Relaxed point defects in YWN3 (C2/c)

Each is one defect in a periodic cell, named by the atoms that it adds and removes. Nearby atoms may have rearranged, and its site needn't be the most stable one. Unless it was free, the lattice is the bulk crystal's, which may come from another functional.

One interstitial N atom (N37W12Y12, charge -2, atomic moments summing to 0.7 μB), loosely relaxed in r2SCAN:
61
Lattice="0 -9.4884 0 -8.7436 0 -5.8023 7.7511 -4.7442 -5.8235" pbc="T T T"
N -0.065 -11.823 -10.678
N -0.039 -5.681 -10.704
Y -1.553 -13.407 -10.165
Y -1.311 -7.591 -10.214
N -3.217 -11.94 -9.626
N -2.967 -5.794 -9.62
N -0.299 -9.452 -9.008
N -3.804 -9.543 -8.364
N 1.723 -4.659 -8.335
N 4.531 -11.765 -7.817
N 4.247 -8.457 -7.797
N -0.969 -7.002 -7.823
N -1.242 -3.698 -7.806
W 5.129 -13.4 -7.367
W -0.316 -8.611 -7.365
Y -2.667 -11.432 -7.252
Y 2.791 -10.332 -7.319
Y -2.684 -5.573 -7.299
Y 2.823 -6.675 -7.192
W -5.869 -3.789 -7.218
W -4.999 -8.662 -7.142
W 0.478 -3.843 -7.121
N 1.115 -11.732 -6.67
N 1.405 -8.436 -6.673
N -4.243 -7.108 -6.73
N -6.631 -5.535 -6.59
N -4.105 -3.647 -6.633
N -1.555 -9.5 -6.141
N 3.909 -4.728 -6.126
N -7.163 -3.73 -5.622
N 6.115 -9.463 -5.455
N -4.875 -9.449 -5.431
N 0.601 -4.712 -5.446
N 3.164 -10.504 -4.967
N 3.333 -7.165 -4.867
N -2.353 -5.738 -4.938
N -2.102 -2.462 -4.9
W -6.899 -5.543 -4.633
W -1.458 -10.344 -4.459
Y -3.737 -7.517 -4.379
W 4.037 -5.567 -4.417
W 4.875 -10.342 -4.263
Y 1.712 -8.646 -4.349
W -0.64 -5.588 -4.254
Y -3.809 -3.867 -4.338
Y 1.8 -2.786 -4.325
W -6.085 -0.782 -4.181
N 0.259 -10.524 -3.797
N -0.022 -7.215 -3.84
N -5.208 -5.801 -3.847
N -5.403 -2.351 -3.682
N -2.692 -9.493 -3.231
N 2.936 -4.622 -3.208
N -0.585 -4.768 -2.56
N 2.29 -2.204 -2.111
N 2.013 -8.475 -2
Y 0.447 -6.795 -1.468
Y 0.607 -0.902 -1.44
W -1.775 -3.879 -1.318
N -0.912 -8.574 -0.869
N -1.135 -2.271 -0.917

One interstitial Y atom (N36W12Y13, charge +3), loosely relaxed in r2SCAN:
61
Lattice="0 -9.4884 0 -8.7436 0 -5.8023 7.7511 -4.7442 -5.8235" pbc="T T T"
N -0.077 -5.803 -10.758
W 0.772 -10.304 -10.366
Y -1.54 -7.506 -10.152
Y -1.42 -3.979 -10.127
N -2.951 -5.746 -9.564
N -0.418 -9.548 -9.061
N -3.608 -9.651 -8.376
N 1.657 -4.72 -8.435
N 4.053 -8.333 -7.779
N -0.956 -7.054 -7.83
N -1.2 -3.763 -7.834
N 4.621 -11.835 -7.641
W -0.358 -8.67 -7.368
W 5.019 -13.585 -7.318
Y 2.778 -10.37 -7.265
W -5.666 -3.583 -7.287
Y -2.467 -11.437 -7.235
W -4.886 -8.873 -7.169
Y 2.565 -6.681 -7.235
Y -2.648 -5.633 -7.217
W 0.496 -3.924 -7.12
N -4.472 -7.126 -6.829
N 1.099 -11.799 -6.65
N -3.936 -3.605 -6.661
N 1.329 -8.508 -6.634
N 6.443 -6.778 -6.63
N -1.538 -9.471 -6.07
N 3.736 -4.903 -6.13
N -6.855 -4.515 -6.122
N 5.969 -9.365 -5.576
N -4.81 -9.595 -5.436
N 0.574 -4.815 -5.431
N -7.759 -7.006 -5.324
N 3.082 -10.476 -4.91
N -2.307 -5.909 -4.861
N -2.072 -2.504 -4.898
W -1.509 -10.377 -4.411
N 3.2 -7.109 -4.353
W 4.051 -5.543 -4.377
N 5.619 -11.925 -4.253
W 4.838 -10.329 -4.311
Y 1.563 -8.728 -4.344
Y -3.816 -7.616 -4.346
Y -3.793 -3.896 -4.311
Y 1.679 -2.749 -4.332
W -6.111 -0.905 -4.259
W -0.638 -5.549 -4.132
N -5.302 -5.892 -3.811
N -5.554 -2.521 -3.758
N 0.207 -10.534 -3.724
N 0.136 -6.967 -3.273
N -2.791 -9.557 -3.231
N 2.95 -4.56 -3.115
N -0.826 -4.455 -2.611
N 2.178 -8.701 -2.043
Y 2.118 -6.464 -1.953
N 2.438 -2.013 -2.009
W -1.96 -3.592 -1.351
Y 0.555 -0.819 -1.427
Y -0.915 -6.472 -0.978
N -1.055 -8.695 -0.809

One interstitial Y atom (N36W12Y13, charge +2, atomic moments summing to 0.8 μB), loosely relaxed in r2SCAN:
61
Lattice="0 -9.4884 0 -8.7436 0 -5.8023 7.7511 -4.7442 -5.8235" pbc="T T T"
N -0.069 -5.799 -10.75
W 0.771 -10.319 -10.368
Y -1.523 -7.515 -10.157
Y -1.425 -3.986 -10.121
N -2.953 -5.758 -9.569
N -0.421 -9.539 -9.061
N -3.628 -9.653 -8.355
N 1.663 -4.731 -8.417
N 4.064 -8.329 -7.787
N -0.975 -7.052 -7.829
N -1.201 -3.762 -7.83
N 4.626 -11.805 -7.635
W -0.361 -8.668 -7.375
W 5.027 -13.558 -7.326
Y 2.778 -10.364 -7.26
W -5.672 -3.595 -7.278
Y -2.468 -11.432 -7.234
W -4.902 -8.843 -7.163
Y 2.575 -6.677 -7.232
Y -2.646 -5.627 -7.219
W 0.496 -3.923 -7.109
N -4.471 -7.094 -6.845
N -3.936 -3.597 -6.66
N 1.113 -11.798 -6.647
N 1.329 -8.503 -6.642
N 6.494 -6.813 -6.616
N -1.541 -9.477 -6.078
N 3.754 -4.902 -6.148
N -6.876 -4.534 -6.12
N 5.954 -9.366 -5.564
N -4.821 -9.561 -5.426
N 0.574 -4.812 -5.431
N -7.795 -7.036 -5.274
N 3.084 -10.487 -4.907
N -2.321 -5.9 -4.863
N -2.084 -2.501 -4.885
W -1.516 -10.37 -4.415
N 3.187 -7.112 -4.381
W 4.056 -5.544 -4.392
N 5.645 -11.911 -4.255
W 4.83 -10.323 -4.298
Y 1.559 -8.72 -4.35
Y -3.816 -7.593 -4.344
Y -3.8 -3.901 -4.315
Y 1.667 -2.754 -4.325
W -6.106 -0.895 -4.249
W -0.642 -5.566 -4.129
N -5.295 -5.887 -3.803
N -5.54 -2.512 -3.764
N 0.198 -10.532 -3.731
N 0.157 -7.008 -3.334
N -2.791 -9.533 -3.237
N 2.966 -4.577 -3.119
N -0.791 -4.487 -2.595
N 2.168 -8.705 -2.045
Y 2.109 -6.455 -2.003
N 2.383 -2.052 -2.041
W -1.946 -3.608 -1.359
Y 0.557 -0.823 -1.427
Y -0.897 -6.461 -0.92
N -1.051 -8.701 -0.809

One interstitial W atom (N36W13Y12, charge +6), loosely relaxed in r2SCAN:
61
Lattice="0 -9.4884 0 -8.7436 0 -5.8023 7.7511 -4.7442 -5.8235" pbc="T T T"
N 0.257 -12.045 -10.716
Y -1.579 -13.349 -10.138
W 0.766 -10.481 -10.064
Y -2.292 -7.768 -9.806
N -3.004 -5.645 -9.556
N -3.336 -11.969 -9.486
N -0.568 -9.805 -8.844
N -3.838 -9.221 -8.532
N 1.819 -4.857 -8.477
N -1.02 -7.121 -7.993
N 4.51 -11.736 -7.883
N 4.463 -8.227 -7.864
N -1.091 -3.689 -7.865
W -0.316 -8.643 -7.359
W 5.076 -13.318 -7.296
Y -2.449 -11.342 -7.346
W -5.062 -8.369 -7.292
Y 2.873 -10.315 -7.207
Y 2.897 -6.633 -7.163
Y -2.372 -5.499 -7.221
W -5.458 -4.768 -7.239
W 0.622 -3.946 -7.213
N -4.693 -6.529 -7.016
N 1.436 -8.409 -6.77
N -4.029 -3.783 -6.828
N 1.266 -11.86 -6.703
N -1.529 -9.329 -6.052
N 3.843 -4.668 -6.078
N -6.995 -4.747 -5.935
W -7.295 -2.779 -5.885
N 5.885 -9.759 -5.645
N -4.839 -9.133 -5.594
N 0.583 -4.871 -5.561
N -7.723 -0.855 -5.154
N -2.133 -2.396 -5.054
N 3.018 -10.576 -4.854
N 3.52 -7.196 -4.88
N -2.337 -5.739 -4.916
N -5.671 -2.437 -4.576
W -1.488 -10.327 -4.462
Y 1.686 -8.606 -4.434
W 4.025 -5.526 -4.426
Y -3.709 -3.84 -4.354
Y 1.649 -2.848 -4.354
W -6.04 -0.646 -4.443
Y -3.691 -7.459 -4.261
W -0.604 -5.643 -4.26
W 4.739 -10.423 -4.249
N 0.239 -10.559 -3.837
N -0.044 -7.248 -3.719
N -5.216 -5.744 -3.728
N 2.756 -4.698 -3.212
N -2.58 -9.587 -3.041
N -0.526 -4.755 -2.57
N 1.968 -8.494 -2.024
Y 0.26 -10.07 -1.657
N 2.05 -2.456 -1.674
Y 0.423 -6.68 -1.384
W -1.652 -3.929 -1.32
N -0.96 -8.378 -0.794
N -0.551 -2.634 -0.46

One interstitial W atom (N36W13Y12, charge +5, atomic moments summing to 0.9 μB), loosely relaxed in r2SCAN:
61
Lattice="0 -9.4884 0 -8.7436 0 -5.8023 7.7511 -4.7442 -5.8235" pbc="T T T"
N 0.276 -12.078 -10.688
Y -1.573 -13.362 -10.138
W 0.756 -10.477 -10.096
Y -2.253 -7.78 -9.835
N -2.996 -5.664 -9.561
N -3.313 -11.954 -9.477
N -0.563 -9.787 -8.865
N -3.832 -9.178 -8.548
N 1.814 -4.859 -8.473
N -1.02 -7.119 -7.971
N 4.502 -11.729 -7.87
N 4.471 -8.216 -7.856
N -1.101 -3.716 -7.855
W -0.312 -8.645 -7.361
W 5.087 -13.312 -7.296
Y -2.435 -11.365 -7.331
W -5.068 -8.333 -7.292
Y 2.866 -10.313 -7.203
Y 2.914 -6.63 -7.156
Y -2.427 -5.516 -7.235
W -5.501 -4.653 -7.232
W 0.615 -3.959 -7.203
N -4.782 -6.491 -7.015
N 1.441 -8.407 -6.772
N -4.003 -3.769 -6.807
N 1.263 -11.867 -6.707
N -1.524 -9.35 -6.067
N 3.86 -4.667 -6.071
N -7.126 -4.79 -5.969
W -7.211 -2.758 -5.89
N 5.873 -9.743 -5.618
N -4.835 -9.115 -5.589
N 0.591 -4.877 -5.551
N -7.72 -0.869 -5.155
N -2.117 -2.404 -5.036
N 3.011 -10.578 -4.85
N 3.497 -7.199 -4.885
N -2.344 -5.762 -4.924
N -5.612 -2.427 -4.574
W -1.487 -10.324 -4.463
W -6.028 -0.639 -4.45
Y 1.682 -8.616 -4.431
W 4.028 -5.539 -4.423
W -0.61 -5.662 -4.263
Y -3.698 -3.849 -4.339
Y 1.644 -2.858 -4.343
W 4.734 -10.414 -4.238
Y -3.73 -7.443 -4.238
N 0.235 -10.561 -3.831
N -0.043 -7.268 -3.734
N -5.221 -5.708 -3.734
N 2.761 -4.704 -3.228
N -2.585 -9.582 -3.042
N -0.519 -4.776 -2.58
N 1.965 -8.505 -2.03
N 2.068 -2.464 -1.724
Y 0.258 -10.093 -1.639
Y 0.476 -6.688 -1.387
W -1.638 -3.942 -1.313
N -0.955 -8.371 -0.792
N -0.564 -2.64 -0.478

N in place of one Y atom (N37W12Y11, charge +2), loosely relaxed in r2SCAN:
60
Lattice="0 -9.4884 0 -8.7436 0 -5.8023 7.7511 -4.7442 -5.8235" pbc="T T T"
N -1.628 -12.279 -11.139
N -0.338 -11.937 -10.929
N -0.026 -5.935 -10.796
N -2.626 -11.999 -10.329
W 0.611 -10.39 -10.232
Y -1.571 -7.41 -10.147
N -3.168 -5.946 -9.527
N -0.452 -9.481 -9.018
N -3.729 -9.791 -8.415
N 1.656 -4.784 -8.405
N 4.39 -11.845 -7.761
N 4.241 -8.488 -7.844
N -0.965 -7.02 -7.774
N -1.252 -3.725 -7.72
Y 2.71 -10.363 -7.268
W -0.372 -8.62 -7.294
Y 2.778 -6.69 -7.257
Y -2.667 -5.555 -7.319
W -5.836 -3.841 -7.296
W 5.096 -13.359 -7.226
W -4.912 -8.774 -7.179
Y -2.509 -11.491 -7.121
W 0.459 -3.909 -7.149
N 1.358 -8.48 -6.683
N -4.273 -7.175 -6.718
N -4.089 -3.671 -6.713
N 1.085 -11.782 -6.633
N 3.866 -4.699 -6.067
N -1.555 -9.446 -6.009
N -7.026 -4.685 -6.002
N -4.897 -9.552 -5.476
N 0.533 -4.773 -5.455
N 5.959 -9.259 -5.427
N 3.26 -10.625 -4.932
N 3.28 -7.223 -4.943
N -2.413 -5.822 -4.876
N -2.148 -2.438 -4.818
W 4.987 -10.426 -4.372
Y 1.688 -8.717 -4.36
Y -3.787 -7.633 -4.369
W 3.928 -5.658 -4.398
Y -3.829 -3.929 -4.351
W -1.469 -10.339 -4.339
Y 1.612 -2.861 -4.33
W -0.683 -5.624 -4.235
W -6.132 -0.938 -4.242
N 0.049 -7.201 -3.762
N -5.459 -5.97 -3.799
N 0.26 -10.539 -3.74
N -5.472 -2.525 -3.728
N -2.622 -9.462 -3.059
N 2.705 -4.893 -3.05
N -0.551 -4.715 -2.573
N 2.272 -2.272 -2.053
N 2.113 -8.521 -2.046
Y 0.976 -6.543 -1.716
W -1.786 -3.793 -1.392
Y 0.652 -0.815 -1.363
N -1.209 -2.149 -1.005
N -0.808 -8.181 -0.678

N in place of one Y atom (N37W12Y11, charge -2, atomic moments summing to 1.5 μB), loosely relaxed in r2SCAN:
60
Lattice="0 -9.4884 0 -8.7436 0 -5.8023 7.7511 -4.7442 -5.8235" pbc="T T T"
N 0.215 -11.922 -10.815
N -0.013 -5.936 -10.774
W 0.796 -10.359 -10.289
Y -1.458 -7.583 -10.208
N -3.149 -12.017 -9.758
N -3.21 -6.395 -9.55
N -3.027 -3.705 -9.543
N -0.469 -9.578 -9.001
N -3.789 -9.57 -8.375
N 1.659 -4.764 -8.376
N 4.27 -8.418 -7.86
N -0.949 -7.017 -7.856
N 4.515 -11.723 -7.827
N -1.203 -3.649 -7.596
Y -2.65 -5.5 -7.492
W 5.186 -13.34 -7.4
W -0.343 -8.628 -7.381
Y 2.825 -10.32 -7.314
Y 2.814 -6.649 -7.293
W -5.843 -3.822 -7.34
Y -2.555 -11.406 -7.165
W -4.983 -8.592 -7.176
W 0.524 -3.852 -7.105
N 1.387 -8.476 -6.761
N -4.29 -7.013 -6.728
N -4.102 -3.617 -6.719
N 1.204 -11.743 -6.623
N -1.54 -9.446 -6.085
N 4.087 -4.811 -6.134
N -7.074 -4.665 -6.105
N 6.05 -9.452 -5.498
N -4.944 -9.421 -5.495
N 0.653 -4.719 -5.424
N 3.116 -7.144 -5.016
N -2.347 -5.734 -5.013
N 3.153 -10.466 -4.905
N -2.137 -2.405 -4.885
W 4.015 -5.706 -4.457
W -1.472 -10.303 -4.409
Y 1.611 -8.643 -4.381
Y -3.771 -7.496 -4.406
Y -3.797 -3.904 -4.394
W 4.856 -10.316 -4.289
W -0.648 -5.585 -4.291
Y 1.66 -2.783 -4.3
W -6.127 -0.853 -4.254
N -0.04 -7.202 -3.846
N -5.203 -5.779 -3.803
N -5.401 -2.426 -3.794
N 0.24 -10.515 -3.735
N -2.742 -9.448 -3.262
N 2.89 -4.712 -3.191
N -0.558 -4.738 -2.605
N 2.043 -8.392 -2.061
N 2.237 -2.243 -2.042
Y 0.579 -6.681 -1.43
W -1.765 -3.865 -1.38
Y 0.569 -10.223 -1.329
N -0.838 -8.404 -1.073
N -1.083 -2.282 -0.949

N in place of one Y atom (N37W12Y11, charge -4), loosely relaxed in r2SCAN:
60
Lattice="0 -9.4884 0 -8.7436 0 -5.8023 7.7511 -4.7442 -5.8235" pbc="T T T"
N 0.023 -5.978 -10.773
W 0.807 -10.372 -10.294
Y -1.433 -7.657 -10.232
N -3.388 -12.156 -9.663
N -3.221 -6.549 -9.57
N -3.314 -3.939 -9.547
N -0.441 -9.582 -9.008
N 1.634 -4.759 -8.356
N -3.79 -9.605 -8.33
N 4.518 -11.692 -7.858
N -0.955 -7.021 -7.862
N 4.274 -8.418 -7.804
Y -2.664 -5.433 -7.615
N -1.213 -3.594 -7.607
W 5.211 -13.306 -7.436
W -0.329 -8.623 -7.388
Y 2.842 -10.3 -7.297
W -5.878 -3.805 -7.318
Y -2.661 -11.404 -7.194
W -4.954 -8.594 -7.183
Y 2.844 -6.612 -7.241
W 0.504 -3.816 -7.103
N 1.397 -8.454 -6.761
N 1.204 -11.707 -6.66
N -4.23 -7.019 -6.746
N -4.15 -3.624 -6.663
N 4.142 -4.803 -6.205
N -1.541 -9.449 -6.12
N -7.119 -4.642 -6.077
N 6.089 -9.604 -5.517
N -4.935 -9.408 -5.473
N 0.639 -4.65 -5.408
N -7.494 -7.196 -5.024
N 3.013 -6.93 -4.986
N -2.334 -5.712 -5.012
N 3.121 -10.438 -4.918
N -2.147 -2.39 -4.883
W -1.459 -10.289 -4.438
Y 1.685 -8.595 -4.384
Y -3.745 -7.471 -4.431
W 4.133 -5.588 -4.435
Y -3.766 -3.899 -4.366
W -0.634 -5.575 -4.293
Y 1.713 -2.73 -4.313
W 4.845 -10.442 -4.248
W -6.106 -0.848 -4.236
N -0.011 -7.197 -3.874
N -5.191 -5.761 -3.812
N -5.345 -2.404 -3.771
N 0.244 -10.505 -3.74
N -2.722 -9.405 -3.309
N 2.857 -4.721 -3.136
N -0.565 -4.774 -2.596
N 2.068 -8.384 -2.063
N 2.221 -2.218 -2.042
Y 0.598 -6.662 -1.451
W -1.754 -3.926 -1.329
Y 0.577 -0.737 -1.319
N -0.808 -8.395 -1.124
N -1.02 -2.356 -0.898

N in place of one Y atom (N37W12Y11, charge +3, atomic moments summing to 0.7 μB), loosely relaxed in r2SCAN:
60
Lattice="0 -9.4884 0 -8.7436 0 -5.8023 7.7511 -4.7442 -5.8235" pbc="T T T"
N -1.63 -12.295 -11.143
N -0.341 -11.957 -10.925
N -0.013 -5.974 -10.779
N -2.635 -12.015 -10.338
W 0.612 -10.406 -10.231
Y -1.577 -7.45 -10.144
N -3.172 -5.971 -9.533
N -0.443 -9.485 -9.018
N -3.727 -9.788 -8.423
N 1.658 -4.767 -8.41
N 4.403 -11.833 -7.765
N 4.237 -8.474 -7.848
N -0.963 -7.028 -7.788
N -1.25 -3.732 -7.723
Y 2.709 -10.366 -7.268
W -0.369 -8.624 -7.294
Y 2.771 -6.695 -7.25
Y -2.65 -5.561 -7.293
W -5.836 -3.84 -7.286
W 5.094 -13.352 -7.232
W -4.913 -8.771 -7.192
Y -2.508 -11.491 -7.126
W 0.458 -3.896 -7.141
N 1.362 -8.474 -6.684
N -4.275 -7.168 -6.745
N -4.087 -3.676 -6.711
N 1.067 -11.765 -6.628
N 3.862 -4.697 -6.065
N -1.555 -9.443 -6.005
N -7.026 -4.689 -5.992
N -4.894 -9.529 -5.474
N 0.544 -4.768 -5.455
N 5.944 -9.268 -5.432
N 3.251 -10.622 -4.927
N 3.276 -7.202 -4.918
N -2.404 -5.818 -4.885
N -2.152 -2.437 -4.819
W 4.982 -10.438 -4.374
Y 1.669 -8.736 -4.359
Y -3.77 -7.623 -4.378
W 3.915 -5.628 -4.399
Y -3.806 -3.95 -4.356
W -1.477 -10.339 -4.338
Y 1.604 -2.857 -4.316
W -0.674 -5.622 -4.238
W -6.114 -0.9 -4.239
N 0.057 -7.197 -3.765
N -5.452 -5.965 -3.802
N 0.251 -10.535 -3.73
N -5.46 -2.498 -3.746
N -2.631 -9.46 -3.058
N 2.7 -4.872 -3.058
N -0.553 -4.715 -2.576
N 2.112 -8.526 -2.052
N 2.269 -2.268 -2.026
Y 0.974 -6.547 -1.713
W -1.788 -3.795 -1.393
Y 0.638 -0.815 -1.385
N -1.202 -2.159 -0.986
N -0.807 -8.201 -0.682

N in place of one Y atom (N37W12Y11, charge +1, atomic moments summing to 0.8 μB), loosely relaxed in r2SCAN:
60
Lattice="0 -9.4884 0 -8.7436 0 -5.8023 7.7511 -4.7442 -5.8235" pbc="T T T"
N -1.632 -12.319 -11.119
N -0.342 -11.878 -10.945
N -0.013 -5.963 -10.79
W 0.608 -10.391 -10.241
Y -1.579 -7.418 -10.144
N -3.176 -5.963 -9.512
N -0.459 -9.481 -9.023
N -3.724 -9.792 -8.38
N 1.645 -4.788 -8.389
N 4.403 -11.831 -7.765
N 4.239 -8.487 -7.846
N -0.971 -7.026 -7.778
N -1.259 -3.725 -7.708
Y 2.726 -10.371 -7.273
W -0.365 -8.625 -7.303
Y 2.8 -6.693 -7.26
Y -2.665 -5.559 -7.318
W -5.835 -3.84 -7.299
W 5.125 -13.35 -7.241
W -4.912 -8.77 -7.176
Y -2.527 -11.489 -7.116
W 0.45 -3.902 -7.137
N 1.362 -8.477 -6.693
N -4.255 -7.178 -6.72
N -4.087 -3.68 -6.707
N 1.082 -11.773 -6.644
N 3.899 -4.716 -6.071
N -1.541 -9.465 -6.021
N -7.01 -4.688 -6.027
N -4.907 -9.547 -5.465
N 5.954 -9.223 -5.423
N 0.537 -4.759 -5.441
N 3.268 -7.22 -4.954
N 3.238 -10.63 -4.933
N -2.408 -5.829 -4.878
N -2.159 -2.444 -4.81
N 6.055 -11.93 -4.571
W 4.978 -10.404 -4.369
Y 1.694 -8.721 -4.363
Y -3.806 -7.626 -4.359
W 3.929 -5.66 -4.403
Y -3.841 -3.952 -4.353
W -1.464 -10.347 -4.346
Y 1.629 -2.841 -4.334
W -0.68 -5.626 -4.234
W -6.129 -0.94 -4.23
N 0.058 -7.201 -3.774
N -5.437 -5.972 -3.805
N 0.262 -10.54 -3.732
N -5.452 -2.522 -3.727
N -2.614 -9.454 -3.08
N 2.699 -4.874 -3.073
N -0.56 -4.743 -2.558
N 2.116 -8.509 -2.049
N 2.267 -2.268 -2.041
Y 0.951 -6.534 -1.693
W -1.787 -3.794 -1.384
Y 0.641 -0.799 -1.344
N -1.192 -2.155 -1.011
N -0.82 -8.265 -0.675

N in place of one Y atom (N37W12Y11, charge -1, atomic moments summing to 0.7 μB), loosely relaxed in r2SCAN:
60
Lattice="0 -9.4884 0 -8.7436 0 -5.8023 7.7511 -4.7442 -5.8235" pbc="T T T"
N 0.196 -11.919 -10.812
N -0.037 -5.937 -10.762
W 0.777 -10.357 -10.286
Y -1.508 -7.533 -10.184
N -3.009 -12.112 -9.958
N -3.2 -6.179 -9.55
N -2.518 -3.619 -9.641
N -0.497 -9.59 -8.994
N -3.775 -9.592 -8.417
N 1.656 -4.757 -8.378
N 4.265 -8.425 -7.873
N -0.97 -7.027 -7.853
N 4.507 -11.723 -7.829
N -1.207 -3.638 -7.586
W 5.17 -13.337 -7.387
W -0.359 -8.636 -7.378
Y -2.642 -5.517 -7.414
Y 2.813 -10.323 -7.329
Y 2.81 -6.66 -7.304
W -5.844 -3.824 -7.345
W -4.986 -8.616 -7.183
Y -2.535 -11.417 -7.107
W 0.527 -3.854 -7.102
N 1.374 -8.48 -6.759
N -4.086 -3.629 -6.752
N -4.296 -7.038 -6.739
N 1.213 -11.757 -6.595
N -1.546 -9.447 -6.064
N 4.034 -4.781 -6.109
N -7.066 -4.662 -6.103
N -4.958 -9.442 -5.51
N 6.015 -9.408 -5.475
N 0.628 -4.747 -5.437
N 3.178 -7.215 -5.015
N -2.365 -5.746 -4.986
N 3.19 -10.514 -4.904
N -2.145 -2.405 -4.862
W 3.949 -5.7 -4.462
W -1.484 -10.298 -4.384
Y 1.595 -8.644 -4.378
Y -3.796 -7.51 -4.395
Y -3.821 -3.909 -4.398
W 4.866 -10.342 -4.304
W -0.661 -5.59 -4.278
Y 1.59 -2.816 -4.279
W -6.145 -0.859 -4.252
N -0.04 -7.2 -3.831
N -5.223 -5.783 -3.798
N -5.42 -2.43 -3.796
N 0.233 -10.504 -3.72
N -2.764 -9.454 -3.242
N 2.824 -4.702 -3.207
N -0.552 -4.716 -2.601
N 2.046 -8.402 -2.065
N 2.237 -2.243 -2.031
Y 0.593 -6.68 -1.434
W -1.776 -3.847 -1.386
Y 0.556 -10.215 -1.319
N -0.853 -8.395 -1.072
N -1.126 -2.253 -0.95

N in place of one Y atom (N37W12Y11, charge -3, atomic moments summing to 0.7 μB), loosely relaxed in r2SCAN:
60
Lattice="0 -9.4884 0 -8.7436 0 -5.8023 7.7511 -4.7442 -5.8235" pbc="T T T"
N 0.018 -5.963 -10.786
W 0.804 -10.363 -10.292
Y -1.43 -7.621 -10.222
N -3.315 -12.108 -9.656
N -3.198 -6.467 -9.573
N -3.321 -3.867 -9.496
N -0.447 -9.572 -9.009
N -3.791 -9.581 -8.353
N 1.635 -4.758 -8.372
N -0.955 -7.02 -7.855
N 4.519 -11.698 -7.838
N 4.281 -8.414 -7.821
Y -2.663 -5.45 -7.56
N -1.213 -3.597 -7.607
W 5.205 -13.314 -7.422
W -0.333 -8.625 -7.383
Y 2.835 -10.308 -7.306
Y 2.827 -6.623 -7.267
W -5.867 -3.817 -7.323
Y -2.651 -11.388 -7.181
W -4.958 -8.594 -7.19
W 0.505 -3.824 -7.11
N 1.395 -8.463 -6.76
N -4.251 -7.014 -6.743
N -4.147 -3.621 -6.662
N 1.213 -11.724 -6.639
N 4.119 -4.811 -6.186
N -1.541 -9.454 -6.111
N -7.11 -4.646 -6.088
N 6.084 -9.535 -5.493
N -4.926 -9.422 -5.489
N 0.636 -4.675 -5.42
N -7.5 -7.187 -5.017
N 3.07 -7.028 -5.002
N -2.34 -5.722 -5.011
N 3.148 -10.462 -4.899
N -2.143 -2.392 -4.879
W 4.079 -5.64 -4.454
W -1.463 -10.292 -4.428
Y 1.66 -8.626 -4.379
Y -3.758 -7.482 -4.424
Y -3.775 -3.899 -4.371
W 4.868 -10.4 -4.283
W -0.641 -5.582 -4.296
Y 1.681 -2.757 -4.31
W -6.107 -0.848 -4.252
N -0.014 -7.2 -3.881
N -5.197 -5.763 -3.805
N -5.362 -2.408 -3.774
N 0.247 -10.507 -3.742
N -2.727 -9.411 -3.293
N 2.877 -4.737 -3.153
N -0.563 -4.768 -2.594
N 2.062 -8.394 -2.072
N 2.232 -2.234 -2.051
Y 0.611 -6.679 -1.443
Y 0.583 -10.224 -1.328
W -1.752 -3.905 -1.35
N -0.814 -8.396 -1.109
N -1.04 -2.331 -0.929

N in place of one W atom (N37W11Y12, charge +1), loosely relaxed in r2SCAN:
60
Lattice="0 -9.4884 0 -8.7436 0 -5.8023 7.7511 -4.7442 -5.8235" pbc="T T T"
N -0.109 -5.722 -10.74
N 0.365 -11.624 -10.506
Y -1.628 -3.931 -10.155
Y -1.484 -7.608 -10.072
N -2.989 -5.74 -9.693
N -3.268 -11.939 -9.565
N -0.692 -9.522 -8.746
N 1.698 -4.768 -8.451
N -3.912 -9.425 -8.441
N -1.044 -6.933 -7.864
N -1.224 -3.675 -7.882
N 4.239 -8.379 -7.772
W 5.02 -13.266 -7.422
Y -2.713 -5.53 -7.357
Y -2.585 -11.321 -7.278
W -0.487 -8.552 -7.265
Y 2.711 -6.675 -7.259
W -5.84 -3.91 -7.295
Y 2.619 -10.198 -7.174
W -5.1 -8.583 -7.182
W 0.499 -3.897 -7.213
N 1.122 -11.804 -6.691
N 1.328 -8.412 -6.655
N -4.401 -7 -6.714
N -4.14 -3.655 -6.697
N 3.858 -4.598 -6.13
N -1.715 -9.39 -5.951
N -7.093 -4.908 -5.945
N 6.104 -9.591 -5.546
N -4.923 -9.51 -5.548
N 0.678 -4.778 -5.544
N -7.157 -5.908 -5.266
N -2.275 -5.753 -5.118
N 3.118 -10.53 -4.938
N 3.346 -7.136 -4.933
N -2.081 -2.539 -4.932
Y -3.383 -7.823 -4.667
W 4.015 -5.546 -4.499
W -1.456 -10.435 -4.395
W -0.623 -5.569 -4.381
Y 1.719 -2.822 -4.371
W 4.843 -10.351 -4.278
Y 1.679 -8.617 -4.349
Y -3.709 -3.995 -4.269
W -6.116 -0.903 -4.292
N -0.076 -7.207 -3.853
N -5.492 -2.528 -3.852
N 0.295 -10.543 -3.789
N -4.222 -6.248 -3.245
N 2.854 -4.714 -3.176
N -2.615 -9.636 -3.097
N -0.665 -4.729 -2.679
N -3.564 -7.08 -2.41
N 1.886 -8.373 -1.969
N 2.171 -2.35 -1.905
Y 0.284 -6.721 -1.665
Y 0.496 -0.829 -1.44
W -1.787 -3.867 -1.331
N -1 -8.34 -0.849
N -1.076 -2.314 -0.821
